Relaxed structures: F-43m ZnSe(111)B on R3m Sb2TeSe2(0001)

4 cells of ZnSe(111)B on 4 of Sb2TeSe2(0001), with [1-10] along [1-210]; the film is strained by +3.1% and +3.1% in the plane and −1.7% along its normal. The learned potential PET-MAD placed the film on the substrate, for up to three pairs of terminations. DFT then relaxed up to 6 Å on each side of the interface, with the rest of the substrate held and the rest of the film rigid, and the same atoms of each slab alone.

The interface (24 Sb, 52 Se, 12 Te and 28 Zn atoms), relaxed in r2SCAN+rVV10:
116
Lattice="8.227 0 0 -4.1135 7.1247 0 0 0 64" pbc="T T F"
Se 0.005 2.375 7.244
Se 4.119 2.375 7.244
Se -2.052 5.937 7.244
Se 2.062 5.937 7.244
Sb 0.002 -0.001 8.74
Sb 4.116 -0.001 8.74
Sb -2.054 3.562 8.74
Sb 2.059 3.562 8.74
Se 2.062 1.19 10.57
Se 6.176 1.19 10.57
Se 0.006 4.752 10.57
Se 4.119 4.752 10.57
Sb 0 2.375 12.419
Sb 4.113 2.375 12.419
Sb -2.057 5.937 12.419
Sb 2.057 5.937 12.419
Te 0 0 14.188
Te 4.114 0 14.188
Te -2.057 3.562 14.188
Te 2.057 3.562 14.188
Se 2.057 1.188 17.177
Se 6.17 1.188 17.177
Se 0 4.75 17.177
Se 4.114 4.75 17.177
Sb 0 2.375 18.683
Sb 4.113 2.375 18.683
Sb -2.057 5.937 18.683
Sb 2.057 5.937 18.683
Se 0 0 20.49
Se 4.114 0 20.49
Se -2.057 3.562 20.49
Se 2.057 3.562 20.49
Sb 2.057 1.188 22.338
Sb 6.17 1.188 22.338
Sb 0 4.75 22.338
Sb 4.114 4.75 22.338
Te 0 2.375 24.107
Te 4.113 2.375 24.107
Te -2.057 5.937 24.107
Te 2.057 5.937 24.107
Se 0 0 27.096
Se 4.114 0 27.096
Se -2.057 3.562 27.096
Se 2.057 3.562 27.096
Sb 2.057 1.188 28.602
Sb 6.17 1.188 28.602
Sb 0 4.75 28.602
Sb 4.114 4.75 28.602
Se -0.001 2.38 30.429
Se -2.06 5.942 30.424
Se 2.056 5.941 30.431
Se 4.111 2.383 30.461
Sb 6.088 3.518 32.24
Sb 8.224 0.004 32.337
Sb 4.113 0.075 32.26
Sb 2.109 3.535 32.256
Te -0.021 4.757 33.908
Te 2.055 1.204 34.089
Te 6.152 1.203 34.091
Te 4.104 4.75 34.087
Zn 0.129 4.811 36.515
Se 4.213 2.434 37.296
Se 0.101 2.507 37.422
Se -1.884 5.955 37.416
Se 2.099 5.962 37.426
Zn 0.131 0.06 38.115
Zn 4.22 0.206 38.272
Zn 2.287 3.548 38.274
Zn 6.15 3.545 38.27
Se 0.103 0.067 40.577
Se 4.216 0.073 40.7
Se -1.958 3.627 40.699
Se 2.165 3.627 40.702
Zn 2.161 1.255 41.406
Zn 6.275 1.255 41.406
Zn 0.104 4.817 41.406
Zn 4.218 4.817 41.406
Se 2.162 1.255 43.856
Se 6.275 1.255 43.856
Se 0.105 4.817 43.856
Se 4.218 4.817 43.856
Zn 0.104 2.442 44.61
Zn 4.218 2.442 44.61
Zn -1.952 6.005 44.61
Zn 2.161 6.005 44.61
Se 0.105 2.442 47.059
Se 4.218 2.442 47.059
Se -1.952 6.005 47.059
Se 2.162 6.005 47.059
Zn 0.104 0.067 47.814
Zn 4.218 0.067 47.814
Zn -1.952 3.63 47.814
Zn 2.161 3.63 47.814
Se 0.105 0.068 50.263
Se 4.218 0.068 50.263
Se -1.952 3.63 50.263
Se 2.162 3.63 50.263
Zn 2.161 1.255 51.017
Zn 6.275 1.255 51.017
Zn 0.104 4.817 51.017
Zn 4.218 4.817 51.017
Se 2.158 1.255 53.471
Se 6.271 1.26 53.465
Se 0.099 4.818 53.465
Se 4.216 4.818 53.465
Zn 2.158 6.008 54.181
Zn 0.094 2.45 54.258
Zn 4.223 2.451 54.257
Zn -1.955 5.997 54.26
Se -0.024 2.516 56.711
Se 4.325 2.514 56.709
Se -1.961 5.868 56.714
Se 2.152 6.01 56.672
Zn 0.238 0.155 56.767
Zn 4.065 0.153 56.767
Zn 2.151 3.472 56.769

The strained slab of F-43m ZnSe(111)B alone (28 Se and 28 Zn atoms), relaxed in r2SCAN+rVV10:
56
Lattice="8.227 0 0 -4.1135 7.1247 0 0 0 33.6" pbc="T T F"
Zn 0.132 4.815 6.781
Se 4.234 2.447 7.349
Se 0.12 2.52 7.473
Se -1.863 5.967 7.463
Se 2.114 5.973 7.473
Zn 0.136 0.063 8.156
Zn 4.241 0.247 8.344
Zn 2.332 3.545 8.346
Zn 6.143 3.541 8.344
Se 0.118 0.071 10.622
Se 4.231 0.074 10.771
Se -1.942 3.632 10.771
Se 2.178 3.632 10.773
Zn 2.175 1.258 11.475
Zn 6.289 1.258 11.475
Zn 0.119 4.82 11.475
Zn 4.232 4.82 11.475
Se 2.176 1.258 13.925
Se 6.29 1.258 13.925
Se 0.119 4.821 13.925
Se 4.233 4.821 13.925
Zn 0.119 2.445 14.679
Zn 4.232 2.445 14.679
Zn -1.938 6.008 14.679
Zn 2.175 6.008 14.679
Se 0.119 2.445 17.129
Se 4.233 2.445 17.129
Se -1.937 6.008 17.129
Se 2.176 6.008 17.129
Zn 0.119 0.07 17.883
Zn 4.232 0.07 17.883
Zn -1.938 3.633 17.883
Zn 2.175 3.633 17.883
Se 0.119 0.071 20.333
Se 4.233 0.071 20.333
Se -1.937 3.633 20.333
Se 2.176 3.633 20.333
Zn 2.175 1.258 21.087
Zn 6.289 1.258 21.087
Zn 0.119 4.82 21.087
Zn 4.232 4.82 21.087
Se 2.173 1.259 23.54
Se 6.285 1.263 23.534
Se 0.113 4.821 23.534
Se 4.231 4.822 23.534
Zn 0.108 2.453 24.328
Zn 4.237 2.454 24.326
Zn -1.941 6 24.33
Zn 2.173 6.011 24.25
Se 2.166 6.013 26.741
Zn 0.253 0.158 26.836
Zn 4.08 0.157 26.836
Se -0.009 2.519 26.781
Se 4.34 2.517 26.778
Zn 2.166 3.475 26.838
Se -1.947 5.871 26.784

The interface (24 Sb, 52 Se, 12 Te and 28 Zn atoms), relaxed in r2SCAN+rVV10:
116
Lattice="8.227 0 0 -4.1135 7.1247 0 0 0 67.2" pbc="T T F"
Se 0.005 2.375 7.254
Se 4.119 2.375 7.254
Se -2.052 5.937 7.254
Se 2.062 5.937 7.254
Sb 0.002 -0.001 8.749
Sb 4.116 -0.001 8.749
Sb -2.054 3.562 8.749
Sb 2.059 3.562 8.749
Se 2.062 1.19 10.58
Se 6.176 1.19 10.58
Se 0.006 4.752 10.58
Se 4.119 4.752 10.58
Sb 0 2.375 12.429
Sb 4.113 2.375 12.429
Sb -2.057 5.937 12.429
Sb 2.057 5.937 12.429
Te 0 0 14.198
Te 4.114 0 14.198
Te -2.057 3.562 14.198
Te 2.057 3.562 14.198
Se 2.057 1.188 17.186
Se 6.17 1.188 17.186
Se 0 4.75 17.186
Se 4.114 4.75 17.186
Sb 0 2.375 18.693
Sb 4.113 2.375 18.693
Sb -2.057 5.937 18.693
Sb 2.057 5.937 18.693
Se 0 0 20.5
Se 4.114 0 20.5
Se -2.057 3.562 20.5
Se 2.057 3.562 20.5
Sb 2.057 1.188 22.347
Sb 6.17 1.188 22.347
Sb 0 4.75 22.347
Sb 4.114 4.75 22.347
Te 0 2.375 24.117
Te 4.113 2.375 24.117
Te -2.057 5.937 24.117
Te 2.057 5.937 24.117
Se 0 0 27.105
Se 4.114 0 27.105
Se -2.057 3.562 27.105
Se 2.057 3.562 27.105
Sb 2.057 1.188 28.612
Sb 6.17 1.188 28.612
Sb 0 4.75 28.612
Sb 4.114 4.75 28.612
Se -0.007 2.362 30.441
Se 4.109 2.377 30.428
Se -2.075 5.947 30.447
Se 2.064 5.948 30.442
Sb 4.112 0.001 32.275
Sb 2.055 3.561 32.267
Sb 6.167 3.561 32.275
Sb 4.113 7.123 32.27
Te 2.06 1.204 34.044
Te 6.144 1.2 34.049
Te 4.099 4.736 34.044
Te -0.011 4.754 34.033
Se -0.016 2.329 37.094
Se -2.112 5.957 37.1
Se 2.078 5.957 37.094
Zn 4.096 7.123 38.014
Zn -1.596 3.834 38.058
Zn 1.564 3.835 38.057
Zn -0.014 6.571 38.058
Se 4.098 0.015 40.429
Se 2.059 3.547 40.427
Se 6.137 3.547 40.428
Se 4.098 7.12 40.464
Zn 2.023 1.17 41.177
Zn 6.176 1.17 41.178
Zn -0.013 4.743 41.197
Zn 4.1 4.767 41.177
Se 2.038 1.185 43.633
Se 6.151 1.185 43.633
Se -0.019 4.747 43.633
Se 4.094 4.747 43.633
Zn -0.02 2.372 44.387
Zn 4.094 2.372 44.387
Zn -2.076 5.934 44.387
Zn 2.037 5.934 44.387
Se -0.019 2.372 46.837
Se 4.095 2.372 46.837
Se -2.076 5.934 46.837
Se 2.038 5.934 46.837
Zn 2.037 3.559 47.591
Zn 6.151 3.559 47.591
Zn -0.02 7.122 47.591
Zn 4.094 7.122 47.591
Se 2.038 3.559 50.041
Se 6.151 3.559 50.041
Se -0.019 7.122 50.041
Se 4.095 7.122 50.041
Zn 2.037 1.184 50.795
Zn 6.151 1.184 50.795
Zn -0.02 4.747 50.795
Zn 4.094 4.747 50.795
Se 2.038 1.185 53.245
Se 6.151 1.185 53.245
Se -0.019 4.747 53.245
Se 4.094 4.747 53.245
Zn -2.076 5.935 53.936
Zn -0.012 2.377 53.966
Zn 4.089 2.377 53.971
Zn 2.038 5.928 53.968
Se 0.052 2.421 56.463
Se 4.014 2.418 56.469
Se -2.08 5.935 56.483
Se 2.032 5.85 56.465
Zn 8.132 0.042 56.65
Zn 4.159 0.04 56.654
Zn 6.146 3.481 56.657
Zn 2.032 3.565 57.768
Se 2.043 3.587 59.983

The strained slab of F-43m ZnSe(111)B alone (28 Se and 28 Zn atoms), relaxed in r2SCAN+rVV10:
56
Lattice="8.227 0 0 -4.1135 7.1247 0 0 0 36" pbc="T T F"
Se -0.01 2.327 6.552
Se 2.081 5.949 6.552
Se -2.105 5.951 6.552
Zn -1.58 3.835 7.527
Zn 1.559 3.836 7.529
Zn -0.01 6.553 7.526
Zn 4.104 7.117 7.477
Se 4.099 0.009 9.898
Se 2.059 3.544 9.9
Se 6.14 3.544 9.897
Se 4.1 7.115 9.93
Zn 2.024 1.165 10.647
Zn 6.178 1.165 10.647
Zn 4.102 4.763 10.647
Zn -0.013 4.739 10.669
Se 2.04 1.173 13.104
Se 6.154 1.173 13.104
Se -0.016 4.736 13.104
Se 4.097 4.736 13.104
Zn -0.017 2.36 13.858
Zn 4.096 2.36 13.858
Zn -2.074 5.923 13.858
Zn 2.04 5.923 13.858
Se -0.016 2.361 16.308
Se 4.097 2.361 16.308
Se -2.073 5.923 16.308
Se 2.04 5.923 16.308
Zn 2.04 3.548 17.062
Zn 6.153 3.548 17.062
Zn -0.017 7.11 17.062
Zn 4.096 7.11 17.062
Se 2.04 3.548 19.512
Se 6.154 3.548 19.512
Se -0.016 7.11 19.512
Se 4.097 7.11 19.512
Zn 2.04 1.173 20.266
Zn 6.153 1.173 20.266
Zn -0.017 4.735 20.266
Zn 4.096 4.735 20.266
Se 2.04 1.173 22.716
Se 6.154 1.173 22.716
Se -0.016 4.736 22.716
Se 4.097 4.736 22.716
Zn -0.009 2.366 23.437
Zn 4.091 2.365 23.442
Zn -2.073 5.924 23.407
Zn 2.041 5.917 23.439
Se 0.054 2.41 25.934
Se 4.017 2.406 25.94
Se 2.035 5.839 25.936
Se -2.077 5.924 25.954
Zn 4.162 0.028 26.125
Zn 8.135 0.03 26.121
Zn 6.149 3.47 26.127
Zn 2.034 3.553 27.239
Se 2.045 3.575 29.454
